Relaxed structures from a DFT study of these cases:
- a 2-atom Au cluster on bare WC(0001), ending in W
- a single Au adatom on bare WC(0001), ending in W
- a 3-atom Au cluster on bare WC(0001), ending in W
- a 4-atom Au cluster on bare WC(0001), ending in W
- a 5-atom Au cluster on bare WC(0001), ending in W
- a 6-atom Au cluster on bare WC(0001), ending in W

They can include metastable forms and reference structures, such as a clean host or a free molecule. Learned potentials proposed many of the starting structures, and made any amorphous part.

A slab (Au3C36W48), relaxed in RPBE with the first 36 atoms held:
87
Lattice="10.0706 0 0 -5.0353 8.7213 0 0 0 27" pbc="T T F"
W 0 0 2
W 5.035 0 2
W 2.518 1.454 2
W 7.553 1.454 2
W 0 2.907 2
W 5.035 2.907 2
W -2.518 4.361 2
W 2.518 4.361 2
W 0 5.814 2
W 5.035 5.814 2
W -2.518 7.268 2
W 2.518 7.268 2
C 1.678 0 3.416
C 6.714 0 3.416
C -0.839 1.454 3.416
C 4.196 1.454 3.416
C 1.678 2.907 3.416
C 6.714 2.907 3.416
C -0.839 4.361 3.416
C 4.196 4.361 3.416
C -3.357 5.814 3.416
C 1.678 5.814 3.416
C -0.839 7.268 3.416
C 4.196 7.268 3.416
W 0 0 4.833
W 5.035 0 4.833
W 2.518 1.454 4.833
W 7.553 1.454 4.833
W 0 2.907 4.833
W 5.035 2.907 4.833
W -2.518 4.361 4.833
W 2.518 4.361 4.833
W 0 5.814 4.833
W 5.035 5.814 4.833
W -2.518 7.268 4.833
W 2.518 7.268 4.833
C 1.676 0 6.271
C -0.839 1.453 6.272
C 4.198 1.451 6.271
C 1.68 2.91 6.271
C 6.715 2.905 6.271
C -0.838 4.363 6.271
C 4.196 4.361 6.272
C 1.681 5.818 6.28
C 6.711 5.815 6.271
C -0.839 7.268 6.272
C 4.192 7.268 6.28
C 1.681 8.718 6.28
W 10.068 0 7.706
W 2.518 1.454 7.693
W 7.554 1.451 7.706
W 0.001 2.909 7.696
W 5.036 2.906 7.696
W -2.518 4.361 7.693
W 2.519 4.363 7.706
W 0.001 5.817 7.706
W 5.032 5.814 7.706
W -2.519 7.268 7.696
W 2.518 7.268 7.728
W 0.001 8.719 7.706
C 1.676 0.002 9.144
C 4.196 1.45 9.144
C 1.681 2.909 9.144
C 6.716 2.905 9.144
C -0.839 4.364 9.144
C 6.711 5.813 9.144
C -0.837 1.457 9.153
C 4.198 4.357 9.153
C 1.679 5.816 9.185
C -0.843 7.268 9.153
C 4.194 7.268 9.185
C 1.679 8.72 9.185
W 0.042 0.026 10.535
W 4.992 0.023 10.535
W 2.518 1.454 10.501
W 7.555 1.503 10.535
W -0.005 2.898 10.509
W 5.03 2.916 10.509
W 2.519 4.312 10.535
W -2.518 4.361 10.501
W -0.043 5.791 10.535
W 5.077 5.788 10.535
W -2.508 7.268 10.509
W 2.518 7.268 10.632
Au 6.692 0.039 12.759
Au 1.657 5.777 12.76
Au 4.24 7.268 12.759

A slab (Au3C36W48), relaxed in PBEsol with the first 36 atoms held:
87
Lattice="10.0706 0 0 -5.0353 8.7213 0 0 0 27" pbc="T T F"
W 0 0 2
W 5.035 0 2
W 2.518 1.454 2
W 7.553 1.454 2
W 0 2.907 2
W 5.035 2.907 2
W -2.518 4.361 2
W 2.518 4.361 2
W 0 5.814 2
W 5.035 5.814 2
W -2.518 7.268 2
W 2.518 7.268 2
C 1.678 0 3.416
C 6.714 0 3.416
C -0.839 1.454 3.416
C 4.196 1.454 3.416
C 1.678 2.907 3.416
C 6.714 2.907 3.416
C -0.839 4.361 3.416
C 4.196 4.361 3.416
C -3.357 5.814 3.416
C 1.678 5.814 3.416
C -0.839 7.268 3.416
C 4.196 7.268 3.416
W 0 0 4.833
W 5.035 0 4.833
W 2.518 1.454 4.833
W 7.553 1.454 4.833
W 0 2.907 4.833
W 5.035 2.907 4.833
W -2.518 4.361 4.833
W 2.518 4.361 4.833
W 0 5.814 4.833
W 5.035 5.814 4.833
W -2.518 7.268 4.833
W 2.518 7.268 4.833
C 1.676 0 6.246
C -0.839 1.453 6.248
C 4.198 1.451 6.246
C 1.68 2.91 6.246
C 6.715 2.905 6.246
C -0.838 4.363 6.246
C 4.196 4.361 6.248
C 6.711 5.815 6.246
C -0.839 7.268 6.248
C 1.68 5.817 6.255
C 4.192 7.268 6.255
C 1.68 8.718 6.255
W 2.518 1.454 7.65
W -2.518 4.361 7.65
W 10.069 0.001 7.662
W 7.554 1.453 7.662
W 0.001 2.908 7.653
W 5.036 2.906 7.654
W 2.519 4.362 7.662
W 0 5.816 7.662
W 5.034 5.814 7.662
W -2.519 7.268 7.653
W 2.518 7.268 7.681
W 0 8.72 7.662
C 1.678 0.001 9.079
C 6.711 0.004 9.114
C -0.837 1.458 9.089
C 4.195 1.453 9.079
C 1.68 2.907 9.079
C 6.715 2.908 9.079
C -0.84 4.362 9.079
C 4.198 4.357 9.089
C 1.676 5.81 9.114
C 6.713 5.813 9.079
C -0.844 7.268 9.089
C 4.201 7.268 9.114
W 2.518 1.454 10.416
W -0.005 2.899 10.425
W 5.031 2.915 10.426
W -2.518 4.361 10.416
W -2.509 7.268 10.425
W 0.047 0.029 10.451
W 4.986 0.026 10.451
W 7.554 1.509 10.451
W 2.519 4.305 10.451
W -0.049 5.788 10.451
W 5.082 5.785 10.451
W 2.517 7.268 10.511
Au 1.685 5.825 12.579
Au 4.184 7.268 12.579
Au 1.684 8.711 12.579

A slab (Au3C36W48), relaxed in RPBE with the first 36 atoms held:
87
Lattice="10.0706 0 0 -5.0353 8.7213 0 0 0 27" pbc="T T F"
W 0 0 2
W 5.035 0 2
W 2.518 1.454 2
W 7.553 1.454 2
W 0 2.907 2
W 5.035 2.907 2
W -2.518 4.361 2
W 2.518 4.361 2
W 0 5.814 2
W 5.035 5.814 2
W -2.518 7.268 2
W 2.518 7.268 2
C 1.678 0 3.416
C 6.714 0 3.416
C -0.839 1.454 3.416
C 4.196 1.454 3.416
C 1.678 2.907 3.416
C 6.714 2.907 3.416
C -0.839 4.361 3.416
C 4.196 4.361 3.416
C -3.357 5.814 3.416
C 1.678 5.814 3.416
C -0.839 7.268 3.416
C 4.196 7.268 3.416
W 0 0 4.833
W 5.035 0 4.833
W 2.518 1.454 4.833
W 7.553 1.454 4.833
W 0 2.907 4.833
W 5.035 2.907 4.833
W -2.518 4.361 4.833
W 2.518 4.361 4.833
W 0 5.814 4.833
W 5.035 5.814 4.833
W -2.518 7.268 4.833
W 2.518 7.268 4.833
C 1.675 0 6.274
C 6.715 0 6.273
C -0.839 1.452 6.279
C 4.196 1.454 6.27
C 1.678 2.908 6.272
C 6.715 2.905 6.272
C -0.839 4.36 6.272
C 4.196 4.362 6.272
C 1.68 5.817 6.272
C 6.713 5.814 6.272
C -0.84 7.268 6.27
C 4.197 7.269 6.279
W 0 0 7.718
W 5.033 0 7.696
W 2.516 1.454 7.7
W 7.554 1.452 7.709
W 0.001 2.908 7.706
W 5.035 2.906 7.697
W -2.517 4.359 7.7
W 2.519 4.363 7.7
W 0 5.816 7.697
W 5.036 5.813 7.706
W -2.52 7.267 7.7
W 2.519 7.27 7.709
C 4.191 1.452 9.148
C -0.841 4.367 9.15
C 4.195 4.355 9.15
C -0.845 7.27 9.148
C 1.681 0 9.159
C 6.712 0 9.157
C -0.836 1.461 9.183
C 1.685 2.91 9.15
C 6.714 2.905 9.152
C -3.351 5.811 9.15
C 1.679 5.817 9.152
C 4.2 7.261 9.183
W 5.041 0 10.509
W 2.531 1.457 10.519
W 7.513 1.47 10.547
W 0.011 2.948 10.537
W 5.032 2.905 10.509
W 2.512 4.347 10.519
W -2.523 4.375 10.519
W -0.003 5.817 10.509
W 5.046 5.774 10.537
W -2.505 7.264 10.519
W 2.478 7.252 10.547
W 0.037 0 10.57
Au -0.815 1.488 12.728
Au 4.22 7.233 12.728
Au 9.339 0 14.99

A slab (Au3C36W48), relaxed in PBEsol with the first 36 atoms held:
87
Lattice="10.0706 0 0 -5.0353 8.7213 0 0 0 27" pbc="T T F"
W 0 0 2
W 5.035 0 2
W 2.518 1.454 2
W 7.553 1.454 2
W 0 2.907 2
W 5.035 2.907 2
W -2.518 4.361 2
W 2.518 4.361 2
W 0 5.814 2
W 5.035 5.814 2
W -2.518 7.268 2
W 2.518 7.268 2
C 1.678 0 3.416
C 6.714 0 3.416
C -0.839 1.454 3.416
C 4.196 1.454 3.416
C 1.678 2.907 3.416
C 6.714 2.907 3.416
C -0.839 4.361 3.416
C 4.196 4.361 3.416
C -3.357 5.814 3.416
C 1.678 5.814 3.416
C -0.839 7.268 3.416
C 4.196 7.268 3.416
W 0 0 4.833
W 5.035 0 4.833
W 2.518 1.454 4.833
W 7.553 1.454 4.833
W 0 2.907 4.833
W 5.035 2.907 4.833
W -2.518 4.361 4.833
W 2.518 4.361 4.833
W 0 5.814 4.833
W 5.035 5.814 4.833
W -2.518 7.268 4.833
W 2.518 7.268 4.833
C 1.675 0 6.249
C 6.716 0 6.249
C 4.196 1.454 6.247
C 1.678 2.908 6.248
C 6.715 2.905 6.248
C -0.839 4.36 6.248
C 4.196 4.362 6.248
C 1.68 5.816 6.248
C 6.713 5.814 6.248
C -0.84 7.268 6.246
C -0.839 1.453 6.255
C 4.197 7.269 6.255
W 0 0 7.671
W 5.034 0 7.653
W 2.516 1.454 7.657
W 7.554 1.452 7.665
W 0 2.909 7.662
W 5.035 2.906 7.654
W -2.517 4.36 7.657
W 2.518 4.362 7.657
W 0 5.815 7.654
W 5.035 5.813 7.662
W -2.519 7.268 7.657
W 2.519 7.27 7.665
C 1.683 0 9.091
C 6.712 0 9.091
C -0.835 1.46 9.117
C 4.191 1.452 9.084
C 1.684 2.91 9.086
C 6.714 2.906 9.088
C -0.842 4.366 9.086
C 4.193 4.355 9.086
C -3.352 5.812 9.086
C 1.679 5.816 9.088
C -0.844 7.269 9.083
C 4.2 7.261 9.117
W 5.042 0 10.422
W 2.531 1.457 10.432
W 5.032 2.905 10.424
W 2.511 4.346 10.434
W -2.524 4.376 10.434
W -0.003 5.816 10.424
W -2.504 7.264 10.432
W 0.045 0 10.473
W 7.509 1.471 10.459
W 0.011 2.949 10.453
W 5.046 5.773 10.453
W 2.474 7.251 10.459
Au -0.822 1.461 12.556
Au 4.213 7.26 12.555
Au 9.275 0 14.743

A slab (Au4C36W48), relaxed in r2SCAN+rVV10 with the first 36 atoms held:
88
Lattice="10.0706 0 0 -5.0353 8.7213 0 0 0 27" pbc="T T F"
W 0 0 2
W 5.035 0 2
W 2.518 1.454 2
W 7.553 1.454 2
W 0 2.907 2
W 5.035 2.907 2
W -2.518 4.361 2
W 2.518 4.361 2
W 0 5.814 2
W 5.035 5.814 2
W -2.518 7.268 2
W 2.518 7.268 2
C 1.678 0 3.416
C 6.714 0 3.416
C -0.839 1.454 3.416
C 4.196 1.454 3.416
C 1.678 2.907 3.416
C 6.714 2.907 3.416
C -0.839 4.361 3.416
C 4.196 4.361 3.416
C -3.357 5.814 3.416
C 1.678 5.814 3.416
C -0.839 7.268 3.416
C 4.196 7.268 3.416
W 0 0 4.833
W 5.035 0 4.833
W 2.518 1.454 4.833
W 7.553 1.454 4.833
W 0 2.907 4.833
W 5.035 2.907 4.833
W -2.518 4.361 4.833
W 2.518 4.361 4.833
W 0 5.814 4.833
W 5.035 5.814 4.833
W -2.518 7.268 4.833
W 2.518 7.268 4.833
C 1.682 0.003 6.263
C 6.709 0 6.253
C -0.839 1.453 6.25
C 4.192 1.452 6.263
C 1.681 2.902 6.259
C 6.711 2.909 6.25
C -0.837 4.361 6.253
C 4.196 4.36 6.25
C -3.355 5.819 6.253
C 1.677 5.812 6.253
C -0.84 7.268 6.262
C 4.196 7.271 6.25
W -0.001 0.001 7.666
W 5.033 -0.001 7.679
W 2.519 1.451 7.692
W 7.553 1.456 7.656
W 0.001 2.905 7.663
W 5.035 2.908 7.666
W -2.517 4.362 7.657
W 2.519 4.359 7.663
W 0.001 5.813 7.67
W 5.033 5.815 7.656
W -2.516 7.27 7.679
W 2.516 7.268 7.657
C 6.72 0.002 9.086
C 4.207 1.456 9.138
C 9.226 1.454 9.089
C 1.679 2.907 9.111
C 6.717 2.916 9.086
C -0.838 4.352 9.092
C 4.198 4.366 9.089
C 1.686 5.809 9.092
C 6.709 5.81 9.087
C -0.833 7.257 9.14
C 4.187 7.269 9.086
C -3.365 8.713 9.138
W 7.567 1.459 10.43
W 7.553 4.354 10.439
W 5.024 5.804 10.43
W 2.523 7.265 10.439
W 5.123 0.019 10.485
W 2.497 1.49 10.548
W -0.037 2.922 10.456
W 5.081 2.954 10.46
W 2.523 4.401 10.456
W 0.022 5.777 10.474
W -2.578 7.201 10.485
W 4.972 8.705 10.459
Au 1.669 0.046 12.634
Au 4.161 1.484 12.634
Au 1.677 2.911 12.642
Au -0.83 7.252 12.561

A slab (Au4C36W48), relaxed in r2SCAN+rVV10 with the first 36 atoms held:
88
Lattice="10.0706 0 0 -5.0353 8.7213 0 0 0 27" pbc="T T F"
W 0 0 2
W 5.035 0 2
W 2.518 1.454 2
W 7.553 1.454 2
W 0 2.907 2
W 5.035 2.907 2
W -2.518 4.361 2
W 2.518 4.361 2
W 0 5.814 2
W 5.035 5.814 2
W -2.518 7.268 2
W 2.518 7.268 2
C 1.678 0 3.416
C 6.714 0 3.416
C -0.839 1.454 3.416
C 4.196 1.454 3.416
C 1.678 2.907 3.416
C 6.714 2.907 3.416
C -0.839 4.361 3.416
C 4.196 4.361 3.416
C -3.357 5.814 3.416
C 1.678 5.814 3.416
C -0.839 7.268 3.416
C 4.196 7.268 3.416
W 0 0 4.833
W 5.035 0 4.833
W 2.518 1.454 4.833
W 7.553 1.454 4.833
W 0 2.907 4.833
W 5.035 2.907 4.833
W -2.518 4.361 4.833
W 2.518 4.361 4.833
W 0 5.814 4.833
W 5.035 5.814 4.833
W -2.518 7.268 4.833
W 2.518 7.268 4.833
C 1.679 0.001 6.252
C 6.713 0.002 6.261
C 4.198 1.454 6.261
C 9.227 1.454 6.253
C 1.679 2.906 6.252
C 6.713 2.906 6.261
C -0.84 4.361 6.252
C 4.198 4.357 6.254
C -3.356 5.814 6.252
C 1.679 5.815 6.252
C -0.837 7.272 6.253
C 4.195 7.268 6.252
W 5.036 0.002 7.68
W 2.515 1.454 7.667
W 7.55 1.454 7.68
W -0.002 2.908 7.661
W 5.036 2.905 7.68
W -2.517 4.363 7.667
W 2.518 4.359 7.661
W 0.002 5.815 7.661
W 5.036 5.813 7.661
W -2.518 7.27 7.661
W 2.518 7.266 7.667
W 5.034 8.72 7.661
C -0.837 1.453 9.096
C 4.186 1.453 9.134
C 1.67 2.912 9.092
C 6.719 2.916 9.134
C -0.831 4.365 9.092
C 4.194 4.363 9.096
C -3.357 5.824 9.092
C 1.679 5.804 9.092
C -0.841 7.265 9.096
C 4.204 7.263 9.092
C -3.365 8.717 9.093
C 1.683 8.712 9.134
W 0.013 2.911 10.443
W 2.507 4.37 10.444
W -0.003 5.8 10.444
W 5.032 5.828 10.443
W -2.528 7.258 10.444
W -5.022 8.717 10.444
W 2.47 1.453 10.466
W 7.619 1.454 10.49
W 5.002 2.965 10.49
W -2.494 4.402 10.466
W 2.541 7.226 10.466
W -0.033 8.664 10.49
Au 4.124 1.452 12.592
Au 6.75 2.969 12.592
Au 1.713 8.659 12.592
Au 5.875 1.454 14.68

A slab (Au4C36W48), relaxed in r2SCAN+rVV10 with the first 36 atoms held:
88
Lattice="10.0706 0 0 -5.0353 8.7213 0 0 0 27" pbc="T T F"
W 0 0 2
W 5.035 0 2
W 2.518 1.454 2
W 7.553 1.454 2
W 0 2.907 2
W 5.035 2.907 2
W -2.518 4.361 2
W 2.518 4.361 2
W 0 5.814 2
W 5.035 5.814 2
W -2.518 7.268 2
W 2.518 7.268 2
C 1.678 0 3.416
C 6.714 0 3.416
C -0.839 1.454 3.416
C 4.196 1.454 3.416
C 1.678 2.907 3.416
C 6.714 2.907 3.416
C -0.839 4.361 3.416
C 4.196 4.361 3.416
C -3.357 5.814 3.416
C 1.678 5.814 3.416
C -0.839 7.268 3.416
C 4.196 7.268 3.416
W 0 0 4.833
W 5.035 0 4.833
W 2.518 1.454 4.833
W 7.553 1.454 4.833
W 0 2.907 4.833
W 5.035 2.907 4.833
W -2.518 4.361 4.833
W 2.518 4.361 4.833
W 0 5.814 4.833
W 5.035 5.814 4.833
W -2.518 7.268 4.833
W 2.518 7.268 4.833
C 1.676 0 6.253
C 6.716 0.003 6.263
C 4.197 1.454 6.255
C 9.228 1.454 6.263
C 1.676 2.907 6.253
C 6.715 2.904 6.263
C -0.84 4.36 6.255
C 4.198 4.359 6.253
C -3.356 5.812 6.253
C 1.68 5.817 6.253
C -0.838 7.27 6.253
C 4.196 7.269 6.255
W 5.036 0.002 7.671
W 10.069 0 7.671
W 2.515 1.454 7.661
W 7.553 1.454 7.69
W -0.002 2.907 7.671
W 5.036 2.905 7.671
W -2.517 4.359 7.671
W 2.518 4.361 7.657
W 0.001 5.816 7.661
W 5.036 5.812 7.661
W -2.518 7.268 7.657
W 2.519 7.269 7.671
C 1.679 -0.001 9.094
C -0.835 1.454 9.134
C 4.188 1.454 9.099
C 1.678 2.908 9.094
C 6.712 2.911 9.134
C -0.835 4.367 9.099
C 4.195 4.361 9.094
C -3.356 5.815 9.094
C 1.679 5.814 9.094
C -0.84 7.268 9.094
C 4.2 7.261 9.099
C 1.676 8.718 9.134
W 2.533 1.454 10.444
W 2.518 4.361 10.432
W -0.008 5.801 10.444
W 5.028 5.828 10.444
W -2.518 7.268 10.432
W 7.553 1.454 10.528
W 0.044 2.94 10.47
W 4.985 2.929 10.47
W -2.511 4.416 10.47
W 2.524 7.213 10.47
W -4.991 8.689 10.47
W -0.051 8.7 10.47
Au -0.768 1.454 12.608
Au 6.678 2.97 12.608
Au 1.642 8.659 12.608
Au 7.553 1.453 14.69

A slab (Au4C36W48), relaxed in RPBE with the first 36 atoms held:
88
Lattice="10.0706 0 0 -5.0353 8.7213 0 0 0 27" pbc="T T F"
W 0 0 2
W 5.035 0 2
W 2.518 1.454 2
W 7.553 1.454 2
W 0 2.907 2
W 5.035 2.907 2
W -2.518 4.361 2
W 2.518 4.361 2
W 0 5.814 2
W 5.035 5.814 2
W -2.518 7.268 2
W 2.518 7.268 2
C 1.678 0 3.416
C 6.714 0 3.416
C -0.839 1.454 3.416
C 4.196 1.454 3.416
C 1.678 2.907 3.416
C 6.714 2.907 3.416
C -0.839 4.361 3.416
C 4.196 4.361 3.416
C -3.357 5.814 3.416
C 1.678 5.814 3.416
C -0.839 7.268 3.416
C 4.196 7.268 3.416
W 0 0 4.833
W 5.035 0 4.833
W 2.518 1.454 4.833
W 7.553 1.454 4.833
W 0 2.907 4.833
W 5.035 2.907 4.833
W -2.518 4.361 4.833
W 2.518 4.361 4.833
W 0 5.814 4.833
W 5.035 5.814 4.833
W -2.518 7.268 4.833
W 2.518 7.268 4.833
C 1.681 0.003 6.281
C 6.709 0 6.271
C -0.839 1.453 6.269
C 4.193 1.452 6.281
C 1.682 2.901 6.278
C 6.711 2.909 6.269
C -0.837 4.36 6.271
C 4.196 4.36 6.269
C -3.355 5.819 6.272
C 1.678 5.812 6.271
C -0.84 7.269 6.279
C 4.196 7.271 6.269
W 0 0.001 7.702
W 5.032 0 7.716
W 2.519 1.451 7.728
W 7.552 1.455 7.692
W 0.002 2.904 7.699
W 5.034 2.907 7.702
W -2.517 4.362 7.693
W 2.519 4.358 7.699
W 0 5.814 7.703
W 5.035 5.816 7.692
W -2.516 7.271 7.716
W 2.516 7.268 7.693
C 6.714 0.001 9.143
C 9.227 1.454 9.142
C 6.716 2.914 9.139
C -0.838 4.352 9.144
C 4.198 4.365 9.142
C -3.358 5.815 9.144
C 1.685 5.809 9.144
C 4.19 7.269 9.139
C 4.199 1.454 9.193
C 1.683 2.9 9.166
C -0.834 7.259 9.186
C -3.359 8.719 9.193
W 7.566 1.457 10.498
W -0.033 2.92 10.52
W 5.074 2.946 10.527
W 2.523 4.396 10.521
W 7.553 4.355 10.505
W 0.018 5.783 10.536
W 5.025 5.805 10.498
W 2.523 7.265 10.505
W 4.982 8.707 10.527
W 5.103 0.01 10.559
W 2.499 1.486 10.638
W -2.56 7.214 10.56
Au -0.802 7.205 12.717
Au 1.628 0.02 12.785
Au 4.206 1.507 12.785
Au 1.651 2.954 12.786

A slab (Au4C36W48), relaxed in PBEsol with the first 36 atoms held:
88
Lattice="10.0706 0 0 -5.0353 8.7213 0 0 0 27" pbc="T T F"
W 0 0 2
W 5.035 0 2
W 2.518 1.454 2
W 7.553 1.454 2
W 0 2.907 2
W 5.035 2.907 2
W -2.518 4.361 2
W 2.518 4.361 2
W 0 5.814 2
W 5.035 5.814 2
W -2.518 7.268 2
W 2.518 7.268 2
C 1.678 0 3.416
C 6.714 0 3.416
C -0.839 1.454 3.416
C 4.196 1.454 3.416
C 1.678 2.907 3.416
C 6.714 2.907 3.416
C -0.839 4.361 3.416
C 4.196 4.361 3.416
C -3.357 5.814 3.416
C 1.678 5.814 3.416
C -0.839 7.268 3.416
C 4.196 7.268 3.416
W 0 0 4.833
W 5.035 0 4.833
W 2.518 1.454 4.833
W 7.553 1.454 4.833
W 0 2.907 4.833
W 5.035 2.907 4.833
W -2.518 4.361 4.833
W 2.518 4.361 4.833
W 0 5.814 4.833
W 5.035 5.814 4.833
W -2.518 7.268 4.833
W 2.518 7.268 4.833
C 6.709 0 6.247
C -0.838 1.453 6.245
C 6.712 2.909 6.245
C -0.837 4.361 6.247
C 4.196 4.359 6.245
C -3.355 5.818 6.247
C 1.677 5.812 6.247
C 4.196 7.27 6.245
C 1.681 0.003 6.256
C 4.193 1.453 6.256
C 1.682 2.902 6.253
C -0.84 7.269 6.255
W 7.554 1.455 7.649
W 5.033 5.814 7.649
W -0.001 0 7.659
W 5.034 0 7.671
W 2.519 1.452 7.681
W 0.001 2.906 7.657
W 5.035 2.908 7.659
W -2.517 4.362 7.65
W 2.519 4.359 7.657
W 0 5.814 7.662
W -2.517 7.27 7.671
W 2.517 7.268 7.65
C 6.722 0.002 9.074
C 4.206 1.457 9.121
C 9.228 1.454 9.078
C 1.678 2.908 9.096
C 6.718 2.913 9.075
C -0.84 4.354 9.081
C 4.197 4.364 9.078
C 1.684 5.811 9.081
C 6.708 5.808 9.074
C -0.834 7.259 9.122
C 4.189 7.268 9.075
C -3.364 8.715 9.121
W 7.567 1.458 10.414
W -0.036 2.923 10.44
W 5.079 2.95 10.444
W 2.522 4.4 10.44
W 7.551 4.353 10.421
W 5.024 5.804 10.414
W 2.525 7.266 10.421
W 4.976 8.706 10.445
W 5.12 0.015 10.467
W 2.498 1.488 10.517
W 0.019 5.781 10.456
W -2.573 7.202 10.467
Au -0.839 7.267 12.536
Au 1.681 0.041 12.603
Au 4.159 1.473 12.603
Au 1.683 2.9 12.608

A slab (Au4C36W48), relaxed in RPBE with the first 36 atoms held:
88
Lattice="10.0706 0 0 -5.0353 8.7213 0 0 0 27" pbc="T T F"
W 0 0 2
W 5.035 0 2
W 2.518 1.454 2
W 7.553 1.454 2
W 0 2.907 2
W 5.035 2.907 2
W -2.518 4.361 2
W 2.518 4.361 2
W 0 5.814 2
W 5.035 5.814 2
W -2.518 7.268 2
W 2.518 7.268 2
C 1.678 0 3.416
C 6.714 0 3.416
C -0.839 1.454 3.416
C 4.196 1.454 3.416
C 1.678 2.907 3.416
C 6.714 2.907 3.416
C -0.839 4.361 3.416
C 4.196 4.361 3.416
C -3.357 5.814 3.416
C 1.678 5.814 3.416
C -0.839 7.268 3.416
C 4.196 7.268 3.416
W 0 0 4.833
W 5.035 0 4.833
W 2.518 1.454 4.833
W 7.553 1.454 4.833
W 0 2.907 4.833
W 5.035 2.907 4.833
W -2.518 4.361 4.833
W 2.518 4.361 4.833
W 0 5.814 4.833
W 5.035 5.814 4.833
W -2.518 7.268 4.833
W 2.518 7.268 4.833
C 1.676 0 6.272
C 6.716 0.003 6.281
C 4.197 1.454 6.274
C 9.228 1.454 6.281
C 1.676 2.907 6.272
C 6.715 2.904 6.281
C -0.84 4.36 6.274
C 4.198 4.359 6.272
C -3.356 5.812 6.272
C 1.68 5.817 6.272
C -0.838 7.27 6.271
C 4.196 7.269 6.274
W 5.037 0.002 7.706
W 10.068 0.001 7.706
W 2.516 1.454 7.696
W 7.553 1.454 7.727
W -0.002 2.907 7.706
W 5.037 2.906 7.706
W -2.517 4.359 7.706
W 2.518 4.361 7.693
W 0.001 5.816 7.696
W 5.036 5.813 7.696
W -2.518 7.268 7.693
W 2.518 7.27 7.706
C 1.677 0 9.146
C 1.677 2.907 9.146
C 4.197 4.36 9.146
C -3.356 5.813 9.146
C 1.679 5.816 9.146
C -0.839 7.269 9.146
C 6.714 0.001 9.188
C -0.84 1.454 9.188
C 4.191 1.454 9.152
C 6.714 2.907 9.188
C -0.837 4.365 9.152
C 4.198 7.264 9.152
W 2.532 1.454 10.51
W 0.039 2.936 10.539
W 4.991 2.927 10.539
W -2.512 4.409 10.539
W 2.518 4.361 10.497
W -0.007 5.802 10.51
W 5.028 5.827 10.51
W 2.523 7.22 10.539
W -2.518 7.268 10.497
W -4.997 8.693 10.539
W -0.044 8.702 10.539
W 7.553 1.454 10.61
Au -0.734 1.454 12.755
Au 6.661 2.998 12.755
Au 1.626 8.631 12.755
Au 7.553 1.454 14.904

A slab (Au4C36W48), relaxed in PBEsol with the first 36 atoms held:
88
Lattice="10.0706 0 0 -5.0353 8.7213 0 0 0 27" pbc="T T F"
W 0 0 2
W 5.035 0 2
W 2.518 1.454 2
W 7.553 1.454 2
W 0 2.907 2
W 5.035 2.907 2
W -2.518 4.361 2
W 2.518 4.361 2
W 0 5.814 2
W 5.035 5.814 2
W -2.518 7.268 2
W 2.518 7.268 2
C 1.678 0 3.416
C 6.714 0 3.416
C -0.839 1.454 3.416
C 4.196 1.454 3.416
C 1.678 2.907 3.416
C 6.714 2.907 3.416
C -0.839 4.361 3.416
C 4.196 4.361 3.416
C -3.357 5.814 3.416
C 1.678 5.814 3.416
C -0.839 7.268 3.416
C 4.196 7.268 3.416
W 0 0 4.833
W 5.035 0 4.833
W 2.518 1.454 4.833
W 7.553 1.454 4.833
W 0 2.907 4.833
W 5.035 2.907 4.833
W -2.518 4.361 4.833
W 2.518 4.361 4.833
W 0 5.814 4.833
W 5.035 5.814 4.833
W -2.518 7.268 4.833
W 2.518 7.268 4.833
C 1.676 0 6.247
C 4.197 1.454 6.249
C 1.676 2.907 6.247
C -0.84 4.36 6.249
C 4.197 4.359 6.247
C -3.356 5.812 6.247
C 1.679 5.816 6.247
C -0.838 7.27 6.247
C 4.196 7.269 6.249
C 6.715 0.003 6.255
C 9.228 1.454 6.256
C 6.715 2.905 6.256
W 2.518 4.361 7.65
W -2.518 7.268 7.65
W 5.036 0.001 7.662
W 10.069 0 7.662
W 2.516 1.454 7.653
W 7.553 1.454 7.679
W -0.001 2.907 7.662
W 5.036 2.906 7.662
W -2.517 4.36 7.662
W 0.001 5.816 7.653
W 5.036 5.813 7.653
W 2.518 7.269 7.662
C 1.679 0 9.081
C -0.836 1.454 9.116
C 4.191 1.454 9.088
C 1.679 2.907 9.081
C 6.712 2.91 9.116
C -0.837 4.365 9.088
C 4.196 4.362 9.081
C -3.358 5.815 9.081
C 1.678 5.814 9.081
C -0.84 7.267 9.081
C 4.199 7.264 9.088
C 1.677 8.719 9.116
W 2.533 1.454 10.426
W 2.518 4.361 10.413
W -0.008 5.801 10.426
W 5.027 5.828 10.426
W -2.518 7.268 10.413
W 7.553 1.454 10.502
W 0.042 2.937 10.453
W 4.988 2.929 10.453
W -2.513 4.412 10.453
W 2.522 7.216 10.453
W -4.993 8.692 10.453
W -0.047 8.7 10.453
Au -0.78 1.454 12.579
Au 6.684 2.958 12.579
Au 1.649 8.67 12.579
Au 7.553 1.454 14.653
